Relaxed crystal structures

Ba4HfTi3O12 (I4mm), relaxed in HSE06:
{"group": "I4mm", "cell": {"a": 8.034, "c": 8.179}, "sites": [["Ba", "8c", 0.2492, 0.2492, 0], ["Hf", "2a", 0, 0, 0.2531], ["Ti", "2a", 0, 0, 0.7506], ["Ti", "4b", 0, 0.5, 0.2374], ["O", "2a", 0, 0, 0.0006], ["O", "2a", 0, 0, 0.5143], ["O", "4b", 0, 0.5, 0.0176], ["O", "8d", 0.2494, 0, 0.7564], ["O", "8d", 0.2581, 0, 0.2595]]}

Mn6TiO8 (Fm-3m), relaxed in HSE06:
{"group": "Fm-3m", "cell": {"a": 8.808}, "sites": [["Ti", "4a", 0, 0, 0], ["Mn", "24d", 0, 0.25, 0.25], ["O", "8c", 0.25, 0.25, 0.25], ["O", "24e", 0.2232, 0, 0]]}

Mn6TiO8 (Fm-3m), relaxed in r2SCAN:
{"group": "Fm-3m", "cell": {"a": 8.776}, "sites": [["Ti", "4a", 0, 0, 0], ["Mn", "24d", 0, 0.25, 0.25], ["O", "8c", 0.25, 0.25, 0.25], ["O", "24e", 0.2252, 0, 0]]}

Cd6TiO8 (Fm-3m), relaxed in HSE06:
{"group": "Fm-3m", "cell": {"a": 9.3}, "sites": [["Ti", "4a", 0, 0, 0], ["Cd", "24d", 0, 0.25, 0.25], ["O", "8c", 0.25, 0.25, 0.25], ["O", "24e", 0.2135, 0, 0]]}

Mg7TiO9 (P312), relaxed in HSE06:
{"group": "P312", "cell": {"a": 5.145, "c": 7.192}, "sites": [["Ti", "1a", 0, 0, 0], ["Mg", "1c", "1/3", "2/3", 0], ["Mg", "6l", 0.3395, 0.3332, 0.3311], ["O", "6l", 0.2975, 0.9786, 0.1653], ["O", "1b", 0, 0, 0.5], ["O", "1d", "1/3", "2/3", 0.5], ["O", "1f", "2/3", "1/3", 0.5]]}

Mg6TiO8 (Cmcm), relaxed in HSE06:
{"group": "Cmcm", "cell": {"a": 5.916, "b": 11.811, "c": 8.482}, "sites": [["Ti", "4c", 0, 0.8845, 0.25], ["Mg", "4c", 0, 0.3652, 0.25], ["Mg", "4c", 0, 0.6252, 0.25], ["Mg", "8e", 0.2503, 0, 0], ["Mg", "8d", 0.25, 0.25, 0], ["O", "8g", 0.2552, 0.9898, 0.25], ["O", "8g", 0.2279, 0.7603, 0.25], ["O", "8f", 0, 0.8777, 0.4779], ["O", "8f", 0, 0.3738, 0.5034]]}

Ni6TiO8 (Cmcm), relaxed in HSE06:
{"group": "Cmcm", "cell": {"a": 5.886, "b": 11.743, "c": 8.4}, "sites": [["Ti", "4c", 0, 0.8865, 0.25], ["Ni", "4c", 0, 0.3654, 0.25], ["Ni", "4c", 0, 0.6245, 0.25], ["Ni", "8e", 0.2503, 0, 0], ["Ni", "8d", 0.25, 0.25, 0], ["O", "8g", 0.2557, 0.9906, 0.25], ["O", "8g", 0.2251, 0.7592, 0.25], ["O", "8f", 0, 0.8769, 0.4811], ["O", "8f", 0, 0.3745, 0.5018]]}

Mg6TiO8 (Cmcm), relaxed in r2SCAN:
{"group": "Cmcm", "cell": {"a": 5.924, "b": 11.818, "c": 8.48}, "sites": [["Ti", "4c", 0, 0.8848, 0.25], ["Mg", "4c", 0, 0.365, 0.25], ["Mg", "4c", 0, 0.6252, 0.25], ["Mg", "8e", 0.2503, 0, 0], ["Mg", "8d", 0.25, 0.25, 0], ["O", "8g", 0.2561, 0.9902, 0.25], ["O", "8g", 0.2285, 0.7598, 0.25], ["O", "8f", 0, 0.8777, 0.479], ["O", "8f", 0, 0.3738, 0.503]]}

Mg6TiO8 (C2/m), relaxed in HSE06:
{"group": "C2/m", "cell": {"a": 10.365, "b": 5.936, "c": 14.43, "beta": 90.67}, "sites": [["Ti", "2a", 0, 0, 0], ["Ti", "4i", 0.1798, 0, 0.1649], ["Mg", "4i", 0.6748, 0, 0.0473], ["Mg", "8j", 0.9212, 0.2558, 0.1658], ["Mg", "4i", 0.3336, 0, 0.3368], ["Mg", "4i", 0.8288, 0, 0.3294], ["Mg", "8j", 0.5809, 0.2438, 0.3306], ["Mg", "2c", 0, 0, 0.5], ["Mg", "2d", 0, 0.5, 0.5], ["Mg", "4f", 0.25, 0.25, 0.5], ["O", "4i", 0.8565, 0, 0.0818], ["O", "8j", 0.0825, 0.2208, 0.0849], ["O", "4i", 0.324, 0, 0.0922], ["O", "4i", 0.0029, 0, 0.2481], ["O", "4i", 0.4893, 0, 0.254], ["O", "8j", 0.2467, 0.23, 0.2474], ["O", "4i", 0.6668, 0, 0.4143], ["O", "4i", 0.1659, 0, 0.4165], ["O", "8j", 0.9149, 0.2481, 0.4166]]}

Mg6TiO8 (C2/m), relaxed in HSE06:
{"group": "C2/m", "cell": {"a": 10.341, "b": 5.935, "c": 24.437, "beta": 98.54}, "sites": [["Ti", "2a", 0, 0, 0], ["Ti", "4i", 0.2027, 0, 0.1007], ["Ti", "4i", 0.4129, 0, 0.1998], ["Mg", "4e", 0.25, 0.25, 0], ["Mg", "4i", 0.5191, 0, 0.0753], ["Mg", "4i", 0.8849, 0, 0.1255], ["Mg", "8j", 0.1552, 0.2556, 0.1999], ["Mg", "4i", 0.6004, 0, 0.3023], ["Mg", "4i", 0.0938, 0, 0.2976], ["Mg", "8j", 0.8464, 0.2434, 0.2985], ["Mg", "4i", 0.2984, 0, 0.3992], ["Mg", "4i", 0.7987, 0, 0.4], ["Mg", "8j", 0.5484, 0.2503, 0.3998], ["Mg", "2c", 0, 0, 0.5], ["Mg", "2d", 0, 0.5, 0.5], ["Mg", "4f", 0.25, 0.25, 0.5], ["O", "4i", 0.331, 0, 0.0517], ["O", "8j", 0.1022, 0.2238, 0.0496], ["O", "4i", 0.8601, 0, 0.0435], ["O", "4i", 0.0741, 0, 0.1492], ["O", "8j", 0.301, 0.2207, 0.1511], ["O", "4i", 0.5447, 0, 0.157], ["O", "4i", 0.2527, 0, 0.2489], ["O", "4i", 0.7402, 0, 0.2529], ["O", "8j", 0.496, 0.2299, 0.2489], ["O", "4i", 0.9487, 0, 0.3486], ["O", "4i", 0.4478, 0, 0.3499], ["O", "8j", 0.1971, 0.2473, 0.3498], ["O", "4i", 0.6494, 0, 0.4499], ["O", "4i", 0.149, 0, 0.45], ["O", "8j", 0.8993, 0.2495, 0.4497]]}

Mg7TiO9 (I4/mcm), relaxed in HSE06:
{"group": "I4/mcm", "cell": {"a": 12.539, "c": 8.476}, "sites": [["Ti", "8h", 0.3283, 0.8283, 0], ["Mg", "4d", 0, 0.5, 0], ["Mg", "16k", 0.1695, 0.0073, 0], ["Mg", "4a", 0, 0, 0.25], ["Mg", "16i", 0.167, 0.167, 0.25], ["Mg", "16j", 0.3336, 0, 0.25], ["O", "4c", 0, 0, 0], ["O", "16k", 0.1721, 0.8414, 0], ["O", "16k", 0.3339, 0.9858, 0], ["O", "4b", 0, 0.5, 0.25], ["O", "16j", 0.1679, 0, 0.25], ["O", "16l", 0.3317, 0.8317, 0.2282]]}
